Relaxed structures from a DFT study of a Si dangling bond (backed by three Si, a centre of the Pb family) near the interface of Si4O5N2 on Si(001)

They can include metastable forms and reference structures, such as a clean host or a free molecule. Learned potentials proposed many of the starting structures, and made any amorphous part.

A reaction's end (H8N22O54Si154), relaxed in r2SCAN:
238
Lattice="11.5491 0 0 0 11.5491 0 -0.5436 -0.5228 28.8671" pbc="T T T"
O 10.911 7.284 0.17
O 3.303 11.324 0.324
O 0.395 11.35 0.301
Si 10.3 11.414 0.506
Si 9.298 3.838 0.566
O 5.149 6.021 0.592
Si 4.946 11.251 0.624
Si 2.199 3.555 0.659
Si 4.572 7.532 0.653
Si 5.196 3.279 0.826
Si 9.466 7.444 1.008
Si 2.272 7.585 1.012
Si 1.846 11.35 1.12
Si 9.56 1.787 1.812
O 5.553 8.069 1.84
Si 5.471 5.232 2.036
Si 1.793 5.524 2.022
Si 9.552 9.576 1.963
Si 5.486 1.453 2.135
Si 1.838 1.824 2.234
Si 9.377 5.51 2.227
Si 5.534 9.661 2.285
Si 1.817 9.42 2.376
Si 7.583 1.719 3.263
Si 11.352 1.858 3.411
Si 7.389 5.601 3.416
Si 11.402 5.556 3.425
Si 7.615 9.65 3.389
Si 3.649 5.558 3.505
Si 11.338 9.453 3.513
Si 3.697 1.722 3.63
Si 3.687 9.565 3.736
Si 7.495 3.647 4.734
Si 7.497 7.607 4.702
Si 7.582 -0.068 4.817
Si 11.354 7.496 4.81
Si 11.361 11.447 4.781
Si 3.698 3.684 4.914
Si 11.377 3.702 4.858
Si 3.697 7.512 4.871
Si 3.64 11.446 5.05
Si 9.405 7.531 6.134
Si 9.476 -0.107 6.191
Si 1.744 3.682 6.234
Si 5.642 3.671 6.214
Si 9.413 3.7 6.161
Si 1.734 7.533 6.183
Si 5.639 7.555 6.181
Si 5.657 11.426 6.218
Si 1.665 -0.114 6.25
Si 5.647 5.626 7.549
Si 9.417 5.629 7.538
Si 1.707 9.475 7.531
Si 5.616 9.482 7.546
Si 9.443 9.478 7.506
Si 1.722 1.781 7.61
Si 5.625 1.766 7.591
Si 9.453 1.793 7.569
Si 1.743 5.628 7.574
Si 3.678 1.754 8.917
Si 7.535 1.761 8.942
Si 3.696 5.635 8.912
Si 7.531 5.632 8.946
Si 11.353 5.634 8.922
Si 3.648 9.498 8.864
Si 7.536 9.492 8.904
Si 11.356 9.487 8.9
Si 11.363 1.781 8.957
Si 3.66 7.601 10.246
Si -0.175 -0.16 10.309
Si 3.66 -0.167 10.278
Si 7.523 -0.159 10.316
Si -0.175 3.699 10.291
Si 3.682 3.679 10.256
Si 7.52 3.685 10.274
Si -0.174 7.589 10.269
Si 7.529 7.587 10.275
Si 9.437 3.649 11.614
Si 1.771 3.662 11.633
Si 5.594 3.688 11.625
Si 1.75 7.567 11.648
Si 9.46 7.613 11.622
Si 5.581 7.666 11.603
Si 1.765 -0.169 11.682
Si 5.564 -0.157 11.658
Si 9.454 -0.153 11.679
Si 9.479 5.622 12.834
Si 5.533 5.701 12.84
Si 5.562 1.762 13.013
Si 9.441 1.764 13.05
Si 1.761 5.596 12.954
Si 1.747 1.756 13.054
Si 1.803 9.466 13.078
Si 5.612 9.527 13.108
Si 9.448 9.497 13.073
Si 7.511 5.779 14.032
Si -0.21 5.457 14.232
Si 3.696 5.681 14.308
Si -0.185 1.708 14.431
Si 7.479 1.733 14.377
Si 3.674 1.813 14.435
Si -0.153 9.425 14.398
Si 3.712 9.464 14.528
Si 7.552 9.627 14.51
Si 7.324 3.868 15.283
Si -0.124 7.371 15.531
Si 7.521 7.548 15.581
Si 3.619 3.811 15.741
Si -0.193 -0.235 15.812
Si 3.729 -0.096 15.821
Si -0.262 3.628 15.798
Si 3.731 7.48 15.878
Si 7.613 -0.009 16.048
Si 9.07 3.867 16.735
Si 5.626 4.449 16.802
Si 9.477 7.085 16.762
Si 1.683 6.88 16.938
Si 1.738 0.175 17.03
H 1.718 1.674 17.042
Si 5.778 6.802 16.951
Si 1.714 4.372 17.054
Si 5.578 -0.035 17.313
N 9.305 5.429 17.414
Si 9.657 -0.057 17.474
O 8.312 2.76 17.769
O 5.373 10.119 18.218
O 6.055 3.957 18.348
O 1.37 7.824 18.255
N 5.651 1.352 18.429
H 10.929 3.106 18.388
N 9.733 7.652 18.396
O 2.009 3.707 18.538
O 6.286 6.978 18.508
O 9.411 10.224 18.452
O 10.219 1.059 18.56
Si 6.913 2.599 18.605
H 10.919 3.606 18.935
Si 9.695 6.037 18.946
Si 1.842 -0.053 19.367
Si 9.361 8.937 19.424
O 11.154 5.569 19.47
N 3.56 -0.097 19.612
O 3.424 8.673 19.556
Si 4.432 9.949 19.556
Si 1.819 8.377 19.701
Si 4.537 1.33 19.792
Si 7.128 7.055 19.895
N 1.039 1.482 19.956
Si 1.916 3.041 20.021
N 7.784 8.658 20.04
Si 10.859 1.307 20.053
O 7.416 2.309 20.107
N 8.488 5.926 20.128
N 1.19 9.989 20.06
N 3.475 2.528 20.575
O 1.387 7.125 20.725
O 10.37 9.016 20.749
O 7.558 -0.304 20.828
Si 0.457 5.737 20.84
O 5.403 9.715 20.827
O 10.607 -0.019 20.936
O 10.135 2.473 20.927
H 6.131 6.809 20.937
O 1.306 4.305 20.951
Si 7.007 9.744 21.09
Si 7.045 1.186 21.241
Si -0.102 10.178 21.186
N 5.364 1.167 21.343
Si 9.015 5.65 21.736
N 10.75 5.875 22.043
H 2.9 0.518 22.088
Si 3.874 1.612 22.075
O 8.622 4.161 22.227
Si 9.238 2.672 22.284
O 7.974 1.662 22.475
O 8.096 6.699 22.561
O 7.306 9.274 22.625
O 0.544 10.342 22.677
Si 7.224 7.814 23.329
O 5.637 7.422 23.373
O 3.942 2.046 23.648
O 10.157 2.461 23.586
Si 10.956 6.16 23.732
H 1.211 4.684 23.765
O 10.8 7.744 24.087
Si 1.005 10.884 24.163
H 7.07 4.378 24.342
N 0.858 5.457 24.316
O 3.223 8.094 24.341
O 2.511 -0.068 24.371
O 9.64 5.532 24.466
O 0.046 0.552 24.609
Si 4.702 7.512 24.692
Si 3.578 1.039 24.916
Si 10.487 1.669 24.95
N 7.831 7.747 24.93
N 0.875 9.488 25.14
N 7.104 4.951 25.174
Si 8.379 6.084 25.326
O 4.912 0.271 25.421
O 4.594 6.028 25.38
Si 10.904 8.756 25.357
O 9.785 9.916 25.44
Si 2.193 8.503 25.549
O 9.211 0.925 25.617
N 5.375 8.621 25.825
O 11.02 2.78 25.983
Si 1.346 5.548 25.971
Si 7.056 8.832 26.041
N 7.269 10.554 26.026
O 3.027 1.95 26.136
Si 5.727 5.145 26.171
O 1.805 7.077 26.217
Si 8.897 11.017 26.25
O 2.474 4.468 26.4
Si 5.929 -0.079 26.655
O 10.878 7.916 26.734
O 2.956 9.379 26.662
N 5.094 3.672 26.796
Si 3.4 3.285 27.017
N 0.003 5.255 27.015
N 8.866 6.155 26.951
Si 4.452 9.102 27.177
O 6.489 1.3 27.301
Si -0.393 3.613 27.354
O 6.29 6.035 27.42
Si 10.456 6.509 27.433
O 7.45 8.383 27.559
O 9.219 11.007 27.843
Si 6.077 2.753 27.928
N 5.098 10.541 27.883
Si 7.622 6.796 27.954
O 0.722 2.829 28.209
O 4.377 7.888 28.223
O 9.886 3.588 28.317
O 7.429 3.449 28.478
H 1.207 7.307 28.525
N 3.19 2.983 28.732

A reaction's end (H8N22O54Si154), relaxed in r2SCAN:
238
Lattice="11.5491 0 0 0 11.5491 0 -0.5436 -0.5228 28.8671" pbc="T T T"
O 10.91 7.295 0.166
O 3.302 11.325 0.322
O 0.393 11.351 0.297
Si 10.299 11.42 0.496
Si 9.296 3.845 0.568
O 5.146 6.025 0.59
Si 4.944 11.253 0.623
Si 2.193 3.558 0.652
Si 4.569 7.536 0.65
Si 5.193 3.283 0.825
Si 9.465 7.449 1.005
Si 2.269 7.588 1.011
Si 1.843 11.352 1.117
Si 9.558 1.79 1.809
O 5.55 8.072 1.838
Si 5.467 5.236 2.035
Si 1.788 5.526 2.019
Si 9.548 9.582 1.958
Si 5.482 1.457 2.133
Si 1.833 1.827 2.229
Si 9.374 5.517 2.228
Si 5.53 9.664 2.284
Si 1.814 9.422 2.375
Si 7.58 1.72 3.261
Si 11.349 1.859 3.409
Si 7.385 5.604 3.415
Si 11.399 5.559 3.426
Si 7.612 9.652 3.388
Si 3.644 5.56 3.502
Si 11.334 9.455 3.511
Si 3.692 1.723 3.627
Si 3.684 9.566 3.736
Si 7.491 3.649 4.732
Si 7.492 7.609 4.703
Si 7.577 -0.066 4.816
Si 11.349 7.499 4.81
Si 11.358 11.448 4.781
Si 3.693 3.685 4.911
Si 11.373 3.702 4.857
Si 3.692 7.512 4.871
Si 3.635 11.447 5.049
Si 9.401 7.532 6.135
Si 9.471 -0.105 6.19
Si 1.74 3.681 6.234
Si 5.637 3.67 6.212
Si 9.409 3.7 6.161
Si 1.729 7.533 6.184
Si 5.634 7.555 6.182
Si 5.651 11.426 6.219
Si 1.662 -0.114 6.252
Si 5.641 5.624 7.549
Si 9.412 5.629 7.539
Si 1.703 9.474 7.533
Si 5.61 9.482 7.548
Si 9.437 9.479 7.507
Si 1.718 1.781 7.612
Si 5.619 1.766 7.592
Si 9.448 1.793 7.57
Si 1.739 5.627 7.575
Si 3.673 1.753 8.921
Si 7.529 1.761 8.942
Si 3.691 5.632 8.914
Si 7.524 5.628 8.946
Si 11.348 5.63 8.924
Si 3.642 9.496 8.87
Si 7.53 9.491 8.906
Si 11.35 9.486 8.9
Si 11.358 1.78 8.958
Si -0.181 -0.162 10.31
Si 3.653 -0.168 10.284
Si 7.515 -0.158 10.318
Si -0.181 3.696 10.295
Si 3.678 3.678 10.262
Si 7.514 3.682 10.277
Si -0.18 7.588 10.267
Si 3.655 7.596 10.252
Si 7.521 7.582 10.273
Si 9.43 3.642 11.619
Si 1.764 3.659 11.638
Si 5.59 3.688 11.632
Si 1.741 7.564 11.649
Si 9.453 7.6 11.617
Si 5.577 7.664 11.609
Si 1.757 -0.17 11.687
Si 5.558 -0.156 11.666
Si 9.448 -0.156 11.678
Si 9.472 5.613 12.841
Si 5.534 5.701 12.849
Si 5.552 1.762 13.024
Si 1.745 5.594 12.957
Si 1.739 1.754 13.063
Si 9.436 1.756 13.056
Si 1.8 9.464 13.081
Si 5.607 9.527 13.114
Si 9.436 9.485 13.058
Si 7.511 5.771 14.049
Si -0.222 5.436 14.246
Si 3.683 5.697 14.299
Si -0.193 1.696 14.445
Si 7.473 1.719 14.384
Si 3.662 1.827 14.448
Si -0.17 9.403 14.378
Si 3.708 9.476 14.539
Si 7.554 9.615 14.51
Si 7.332 3.853 15.292
Si -0.135 7.361 15.525
Si 7.526 7.545 15.598
Si 3.595 3.842 15.737
Si -0.212 -0.272 15.795
Si 3.729 -0.083 15.84
Si -0.271 3.61 15.833
Si 3.733 7.484 15.88
Si 7.623 -0.03 16.052
Si 9.07 3.858 16.758
Si 5.622 4.434 16.795
Si 9.485 7.083 16.784
Si 1.677 6.897 16.928
Si 1.706 0.138 17.017
H 1.557 1.631 16.979
Si 5.779 6.79 16.958
Si 1.675 4.401 17.072
Si 5.604 -0.079 17.33
N 9.288 5.427 17.42
Si 9.677 -0.051 17.477
H 3.184 2.106 17.79
H 3.917 2.236 17.751
O 8.324 2.764 17.805
O 1.361 7.853 18.235
O 5.357 10.063 18.205
O 6.012 3.89 18.334
N 9.774 7.63 18.424
O 10.252 1.107 18.527
N 5.746 1.26 18.49
O 6.283 6.958 18.517
O 9.465 10.229 18.469
Si 6.927 2.573 18.631
O 1.905 3.762 18.576
Si 9.7 6.002 18.957
Si 1.849 -0.06 19.365
Si 9.386 8.932 19.431
O 11.129 5.434 19.473
N 3.569 -0.118 19.61
O 3.413 8.649 19.578
Si 4.428 9.918 19.557
Si 1.802 8.368 19.698
Si 4.558 1.297 19.806
N 1.053 1.486 19.95
Si 7.135 7.057 19.896
Si 10.872 1.32 20.032
Si 1.921 3.044 20.04
N 7.797 8.66 20.022
N 8.482 5.918 20.131
N 1.189 9.987 20.065
O 7.41 2.345 20.151
N 3.493 2.521 20.566
O 1.352 7.094 20.686
O 7.561 -0.302 20.82
Si 0.442 5.693 20.831
O 10.371 9.025 20.771
O 5.414 9.7 20.819
O 10.607 -0.006 20.91
O 10.149 2.499 20.89
H 6.14 6.832 20.945
O 1.325 4.288 21.004
Si 7.018 9.743 21.078
Si -0.103 10.194 21.188
Si 7.052 1.185 21.256
N 5.369 1.151 21.369
Si 9.011 5.641 21.739
N 10.744 5.868 22.038
H 2.893 0.536 22.091
Si 3.878 1.621 22.081
O 8.627 4.15 22.232
Si 9.26 2.668 22.264
O 8.011 1.642 22.476
O 8.094 6.69 22.566
O 7.319 9.27 22.612
O 0.536 10.377 22.679
Si 7.228 7.816 23.325
O 5.639 7.431 23.371
O 10.195 2.45 23.555
O 3.941 2.058 23.653
H 1.242 4.719 23.745
Si 10.956 6.164 23.726
O 10.797 7.749 24.075
Si 1.009 10.895 24.169
H 7.074 4.38 24.341
N 0.859 5.464 24.313
O 3.224 8.096 24.338
O 2.518 -0.066 24.371
O 9.644 5.536 24.467
O 0.061 0.561 24.639
Si 4.705 7.517 24.69
Si 3.58 1.046 24.919
Si 10.49 1.677 24.94
N 7.833 7.751 24.927
N 0.876 9.489 25.131
N 7.106 4.955 25.172
Si 8.381 6.088 25.324
Si 10.903 8.761 25.346
O 4.916 0.28 25.421
O 4.596 6.032 25.375
O 9.787 9.923 25.43
Si 2.195 8.507 25.546
O 9.207 0.932 25.592
N 5.376 8.625 25.823
O 10.997 2.797 25.977
Si 1.347 5.553 25.968
Si 7.057 8.837 26.039
N 7.271 10.559 26.023
O 3.026 1.954 26.139
Si 5.729 5.149 26.168
O 1.808 7.082 26.218
Si 8.898 11.026 26.237
O 2.474 4.474 26.396
Si 5.931 -0.074 26.654
O 10.876 7.921 26.724
O 2.956 9.385 26.657
N 5.094 3.676 26.794
N 8.866 6.159 26.949
Si 3.4 3.291 27.016
N 0.002 5.262 27.012
Si 4.451 9.107 27.174
O 6.491 1.304 27.303
Si -0.398 3.623 27.35
O 6.289 6.04 27.418
Si 10.455 6.517 27.428
O 7.451 8.387 27.557
O 9.225 11.024 27.83
Si 6.077 2.758 27.928
N 5.098 10.545 27.881
Si 7.621 6.8 27.951
O 0.721 2.834 28.197
O 4.373 7.893 28.221
O 9.889 3.601 28.325
O 7.429 3.454 28.476
H 1.205 7.311 28.524
N 3.188 2.989 28.731

A reaction's end (H8N22O54Si154), relaxed in HSE06:
238
Lattice="11.5491 0 0 0 11.5491 0 -0.5436 -0.5228 28.8671" pbc="T T T"
O 10.915 7.274 0.165
O 3.301 11.318 0.341
O 0.392 11.352 0.325
Si 10.3 11.413 0.525
Si 9.301 3.827 0.569
O 5.15 6.028 0.611
Si 4.941 11.247 0.63
Si 2.2 3.562 0.667
Si 4.574 7.537 0.675
Si 5.182 3.286 0.829
Si 9.474 7.441 1.001
Si 2.275 7.582 1.038
Si 1.845 11.35 1.135
Si 9.568 1.785 1.828
O 5.556 8.072 1.858
Si 5.467 5.234 2.048
Si 1.801 5.521 2.044
Si 9.558 9.57 1.972
Si 5.482 1.457 2.135
Si 1.845 1.828 2.242
Si 9.383 5.508 2.225
Si 5.535 9.663 2.296
Si 1.818 9.421 2.391
Si 7.583 1.718 3.265
Si 11.36 1.859 3.421
Si 7.395 5.597 3.419
Si 11.404 5.554 3.434
Si 7.62 9.649 3.394
Si 3.653 5.56 3.521
Si 11.34 9.451 3.526
Si 3.703 1.723 3.639
Si 3.69 9.567 3.747
Si 7.499 3.645 4.737
Si 7.501 7.605 4.704
Si 7.586 -0.067 4.819
Si 11.357 7.493 4.817
Si 11.365 11.448 4.787
Si 3.704 3.684 4.923
Si 11.38 3.702 4.867
Si 3.701 7.514 4.881
Si 3.644 11.448 5.058
Si 9.407 7.53 6.137
Si 9.48 -0.105 6.193
Si 1.749 3.683 6.239
Si 5.649 3.671 6.22
Si 9.415 3.699 6.165
Si 1.737 7.533 6.189
Si 5.645 7.555 6.185
Si 5.663 11.426 6.221
Si 1.668 -0.114 6.255
Si 9.42 5.629 7.54
Si 1.71 9.475 7.533
Si 5.622 9.482 7.548
Si 9.447 9.479 7.506
Si 1.725 1.781 7.612
Si 5.63 1.765 7.594
Si 9.457 1.793 7.571
Si 1.747 5.629 7.578
Si 5.652 5.627 7.551
Si 3.682 1.754 8.916
Si 7.54 1.76 8.943
Si 3.701 5.636 8.912
Si 7.535 5.633 8.947
Si 11.356 5.634 8.922
Si 3.652 9.499 8.862
Si 7.542 9.493 8.905
Si 11.359 9.488 8.899
Si 11.367 1.781 8.957
Si 3.663 7.602 10.244
Si -0.172 -0.16 10.308
Si 3.663 -0.167 10.277
Si 7.528 -0.159 10.316
Si -0.171 3.7 10.289
Si 3.687 3.679 10.252
Si 7.525 3.685 10.271
Si -0.171 7.591 10.265
Si 7.534 7.588 10.273
Si 1.775 3.664 11.627
Si 5.599 3.687 11.619
Si 9.441 3.65 11.609
Si 1.752 7.569 11.643
Si 9.465 7.616 11.618
Si 5.584 7.668 11.598
Si 1.768 -0.168 11.679
Si 5.568 -0.158 11.655
Si 9.459 -0.152 11.677
Si 9.485 5.624 12.826
Si 5.537 5.7 12.828
Si 1.766 5.598 12.947
Si 1.751 1.759 13.047
Si 5.567 1.763 13.006
Si 9.446 1.767 13.044
Si 1.806 9.467 13.073
Si 5.616 9.527 13.103
Si 9.451 9.499 13.07
Si 7.515 5.78 14.017
Si -0.205 5.46 14.225
Si 3.703 5.681 14.295
Si -0.18 1.714 14.424
Si 7.483 1.733 14.369
Si 3.678 1.815 14.424
Si -0.149 9.427 14.394
Si 3.714 9.463 14.521
Si 7.555 9.629 14.505
Si 7.331 3.872 15.269
Si -0.12 7.371 15.527
Si 7.527 7.544 15.566
Si 3.624 3.814 15.725
Si -0.191 -0.227 15.801
Si 3.729 -0.094 15.808
Si -0.259 3.635 15.79
Si 3.742 7.473 15.862
Si 7.611 -0.006 16.041
Si 9.071 3.871 16.728
Si 5.63 4.451 16.783
Si 9.479 7.079 16.754
Si 5.789 6.8 16.94
Si 1.696 6.876 16.921
Si 1.74 0.193 17.014
H 1.721 1.693 17.007
Si 1.719 4.373 17.039
Si 5.571 -0.027 17.304
N 9.306 5.429 17.413
Si 9.659 -0.052 17.463
O 8.303 2.757 17.745
O 1.399 7.819 18.24
O 5.366 10.13 18.208
O 6.051 3.953 18.325
N 5.643 1.358 18.415
H 10.928 3.091 18.379
N 9.725 7.653 18.384
O 9.416 10.221 18.428
O 2.013 3.714 18.525
O 6.301 6.982 18.493
O 10.217 1.056 18.555
Si 6.907 2.598 18.586
H 10.923 3.61 18.911
Si 9.691 6.043 18.942
Si 1.845 -0.043 19.351
Si 9.364 8.944 19.409
O 11.145 5.57 19.47
Si 4.432 9.961 19.549
N 3.56 -0.087 19.599
O 3.431 8.683 19.555
Si 1.829 8.38 19.686
Si 4.535 1.339 19.779
N 1.042 1.49 19.938
Si 7.135 7.069 19.884
Si 10.865 1.308 20.044
Si 1.917 3.049 20.007
N 7.79 8.671 20.031
N 1.199 9.993 20.039
O 7.415 2.304 20.084
N 8.489 5.941 20.127
N 3.471 2.531 20.564
O 1.388 7.131 20.708
O 10.381 9.026 20.724
O 7.557 -0.298 20.84
Si 0.457 5.747 20.831
O 5.408 9.728 20.814
O 10.628 -0.019 20.923
O 10.139 2.46 20.931
O 1.308 4.315 20.935
H 6.131 6.829 20.924
Si 7.007 9.75 21.086
Si 7.041 1.195 21.227
Si -0.087 10.179 21.169
N 5.362 1.18 21.324
Si 9.02 5.66 21.734
N 10.755 5.893 22.039
H 2.904 0.516 22.075
Si 3.873 1.614 22.061
O 8.645 4.165 22.213
Si 9.24 2.671 22.281
O 7.961 1.682 22.461
O 8.087 6.696 22.559
O 7.295 9.265 22.616
O 0.555 10.337 22.662
Si 7.215 7.811 23.324
O 5.63 7.422 23.375
O 3.95 2.038 23.635
O 10.137 2.445 23.594
H 1.227 4.713 23.745
Si 10.953 6.168 23.731
O 10.795 7.746 24.099
Si 1.006 10.878 24.15
N 0.849 5.457 24.315
O 3.226 8.082 24.349
O 2.503 -0.057 24.361
H 7.073 4.375 24.351
O 9.633 5.541 24.453
O 0.034 0.535 24.593
Si 4.705 7.507 24.7
Si 3.581 1.039 24.907
N 7.819 7.748 24.925
Si 10.484 1.653 24.952
N 0.88 9.483 25.131
N 7.109 4.952 25.177
Si 8.377 6.091 25.319
O 4.904 0.259 25.42
O 4.607 6.026 25.386
Si 10.91 8.754 25.368
O 9.785 9.902 25.475
O 9.217 0.908 25.632
Si 2.193 8.491 25.55
N 5.37 8.617 25.834
O 11.029 2.754 25.99
Si 1.341 5.539 25.967
Si 7.05 8.831 26.044
N 7.266 10.552 26.04
O 3.043 1.957 26.125
Si 5.738 5.145 26.178
O 1.802 7.066 26.216
Si 8.895 11.008 26.273
O 2.471 4.463 26.393
Si 5.917 -0.086 26.657
O 10.9 7.908 26.739
O 2.952 9.36 26.668
N 5.097 3.677 26.804
N 8.873 6.166 26.939
Si 3.403 3.288 27.014
N -0.004 5.241 27.007
Si 4.447 9.095 27.187
O 6.462 1.295 27.304
Si -0.4 3.602 27.352
O 6.303 6.027 27.429
Si 10.462 6.504 27.429
O 7.449 8.378 27.557
Si 6.067 2.748 27.937
Si 7.633 6.797 27.947
N 5.087 10.536 27.887
O 9.213 11.006 27.866
O 0.705 2.839 28.234
O 4.373 7.895 28.247
O 9.865 3.575 28.297
O 7.418 3.42 28.507
H 1.215 7.286 28.547
N 3.183 2.991 28.728

A reaction's end (H8N22O54Si154), relaxed in HSE06:
238
Lattice="11.5491 0 0 0 11.5491 0 -0.5436 -0.5228 28.8671" pbc="T T T"
O 10.914 7.283 0.16
O 3.298 11.319 0.34
O 0.389 11.352 0.322
Si 10.298 11.418 0.517
Si 9.299 3.832 0.57
O 5.148 6.031 0.61
Si 4.939 11.249 0.628
Si 2.196 3.564 0.66
Si 4.571 7.54 0.673
Si 5.181 3.291 0.828
Si 9.473 7.445 0.998
Si 2.272 7.584 1.036
Si 1.842 11.351 1.133
Si 9.564 1.788 1.826
O 5.551 8.075 1.858
Si 5.465 5.238 2.048
Si 1.796 5.522 2.041
Si 9.554 9.575 1.969
Si 5.478 1.46 2.134
Si 1.84 1.83 2.238
Si 9.379 5.513 2.225
Si 5.53 9.666 2.296
Si 1.814 9.423 2.39
Si 7.579 1.719 3.264
Si 11.355 1.86 3.419
Si 7.391 5.6 3.42
Si 11.4 5.556 3.433
Si 7.616 9.65 3.393
Si 3.647 5.561 3.519
Si 11.335 9.453 3.524
Si 3.697 1.724 3.636
Si 3.685 9.568 3.748
Si 7.494 3.645 4.737
Si 7.496 7.607 4.706
Si 7.58 -0.067 4.819
Si 11.352 7.495 4.818
Si 11.361 11.448 4.787
Si 3.698 3.684 4.921
Si 11.376 3.702 4.866
Si 3.695 7.514 4.88
Si 3.638 11.449 5.058
Si 9.402 7.53 6.139
Si 9.474 -0.105 6.193
Si 1.744 3.682 6.239
Si 5.643 3.669 6.218
Si 9.41 3.698 6.165
Si 1.732 7.532 6.19
Si 5.639 7.554 6.186
Si 5.656 11.425 6.222
Si 1.663 -0.114 6.257
Si 9.415 5.627 7.541
Si 1.706 9.474 7.535
Si 9.44 9.479 7.507
Si 1.72 1.78 7.615
Si 5.624 1.765 7.594
Si 9.451 1.792 7.572
Si 1.743 5.627 7.579
Si 5.645 5.624 7.551
Si 5.615 9.481 7.55
Si 3.677 1.752 8.921
Si 7.533 1.759 8.943
Si 3.696 5.632 8.915
Si 7.528 5.629 8.947
Si 11.351 5.631 8.924
Si 3.647 9.496 8.868
Si 7.535 9.492 8.907
Si 11.353 9.487 8.899
Si 11.361 1.78 8.959
Si 3.658 7.597 10.249
Si -0.177 -0.162 10.309
Si 3.657 -0.168 10.283
Si 7.519 -0.159 10.318
Si -0.177 3.696 10.293
Si 3.682 3.677 10.258
Si 7.518 3.681 10.274
Si -0.177 7.589 10.264
Si 7.525 7.583 10.272
Si 9.434 3.642 11.614
Si 1.769 3.66 11.633
Si 5.595 3.686 11.626
Si 1.744 7.566 11.646
Si 9.457 7.603 11.614
Si 5.58 7.666 11.604
Si 1.761 -0.17 11.685
Si 5.562 -0.157 11.662
Si 9.452 -0.156 11.676
Si 9.478 5.615 12.831
Si 5.536 5.699 12.837
Si 1.751 5.595 12.95
Si 5.557 1.763 13.017
Si 1.743 1.757 13.056
Si 9.441 1.758 13.05
Si 1.803 9.464 13.078
Si 5.611 9.527 13.11
Si 9.439 9.487 13.055
Si 7.514 5.773 14.031
Si -0.216 5.44 14.237
Si 3.69 5.693 14.289
Si -0.188 1.702 14.437
Si 7.478 1.72 14.376
Si 3.667 1.827 14.437
Si -0.166 9.406 14.375
Si 3.711 9.475 14.532
Si 7.557 9.617 14.505
Si 7.337 3.857 15.277
Si -0.129 7.362 15.52
Si 7.532 7.539 15.581
Si 3.6 3.84 15.727
Si -0.209 -0.263 15.786
Si 3.729 -0.081 15.829
Si -0.268 3.618 15.819
Si 3.744 7.477 15.864
Si 7.623 -0.026 16.045
Si 9.072 3.863 16.747
Si 5.628 4.437 16.778
Si 9.486 7.077 16.772
H 1.559 1.655 16.941
Si 5.79 6.789 16.946
Si 1.689 6.892 16.912
Si 1.708 0.161 17.002
Si 1.681 4.401 17.055
Si 5.598 -0.069 17.321
N 9.294 5.428 17.417
Si 9.678 -0.045 17.468
H 3.921 2.199 17.71
H 3.178 2.132 17.779
O 8.319 2.761 17.778
O 1.39 7.843 18.224
O 5.353 10.079 18.197
O 6.017 3.891 18.313
N 9.762 7.635 18.407
O 9.464 10.23 18.446
O 10.249 1.104 18.526
N 5.737 1.272 18.471
O 6.299 6.966 18.501
Si 6.926 2.575 18.61
O 1.906 3.763 18.559
Si 9.698 6.013 18.951
Si 1.851 -0.047 19.349
Si 9.387 8.94 19.415
O 11.125 5.455 19.472
Si 4.43 9.935 19.549
N 3.568 -0.105 19.596
O 3.421 8.662 19.574
Si 1.815 8.373 19.683
Si 4.553 1.312 19.788
N 1.052 1.494 19.934
Si 7.143 7.071 19.885
Si 10.875 1.317 20.027
Si 1.918 3.053 20.025
N 7.803 8.674 20.015
N 1.198 9.993 20.042
O 7.415 2.338 20.125
N 8.486 5.935 20.13
N 3.486 2.527 20.554
O 1.358 7.106 20.675
O 10.384 9.03 20.742
O 7.559 -0.296 20.832
Si 0.444 5.71 20.823
O 5.417 9.715 20.807
O 10.625 -0.01 20.901
O 10.153 2.482 20.9
H 6.14 6.85 20.929
O 1.325 4.302 20.983
Si 7.017 9.749 21.075
Si 7.047 1.195 21.239
Si -0.087 10.191 21.17
N 5.366 1.17 21.344
Si 9.016 5.653 21.735
N 10.749 5.888 22.034
H 2.897 0.534 22.075
Si 3.877 1.623 22.064
O 8.647 4.157 22.216
Si 9.258 2.668 22.264
O 7.991 1.664 22.462
O 8.084 6.687 22.563
O 7.308 9.262 22.604
O 0.55 10.363 22.662
Si 7.217 7.812 23.32
O 5.631 7.43 23.373
O 3.948 2.048 23.638
O 10.168 2.439 23.569
H 1.255 4.746 23.727
Si 10.953 6.171 23.725
O 10.792 7.751 24.087
Si 1.009 10.887 24.154
N 0.848 5.462 24.312
O 3.227 8.084 24.346
O 2.509 -0.054 24.36
H 7.078 4.372 24.353
O 9.636 5.544 24.453
O 0.044 0.541 24.614
Si 4.707 7.511 24.698
Si 3.583 1.045 24.908
Si 10.486 1.659 24.944
N 7.82 7.752 24.923
N 0.881 9.484 25.123
N 7.111 4.954 25.176
Si 8.379 6.095 25.316
O 4.907 0.266 25.42
O 4.61 6.029 25.382
Si 10.909 8.757 25.358
Si 2.194 8.494 25.548
O 9.786 9.908 25.466
O 9.213 0.914 25.612
N 5.371 8.62 25.833
O 11.01 2.767 25.985
Si 1.341 5.544 25.963
Si 7.051 8.835 26.041
N 7.266 10.556 26.038
O 3.043 1.96 26.127
Si 5.739 5.147 26.176
O 1.805 7.069 26.216
Si 8.896 11.016 26.263
O 2.471 4.468 26.389
Si 5.917 -0.082 26.657
O 10.898 7.911 26.729
O 2.952 9.365 26.664
N 5.097 3.68 26.803
N 8.873 6.17 26.938
Si 3.402 3.293 27.012
N -0.004 5.248 27.004
Si 4.446 9.098 27.185
O 6.463 1.298 27.306
Si -0.403 3.609 27.349
O 6.302 6.031 27.426
Si 10.461 6.51 27.425
O 7.449 8.382 27.555
Si 6.067 2.752 27.936
Si 7.632 6.8 27.945
N 5.086 10.539 27.886
O 9.217 11.018 27.856
O 0.707 2.842 28.222
O 4.371 7.898 28.246
O 9.871 3.584 28.307
O 7.421 3.424 28.502
H 1.212 7.289 28.545
N 3.182 2.996 28.727
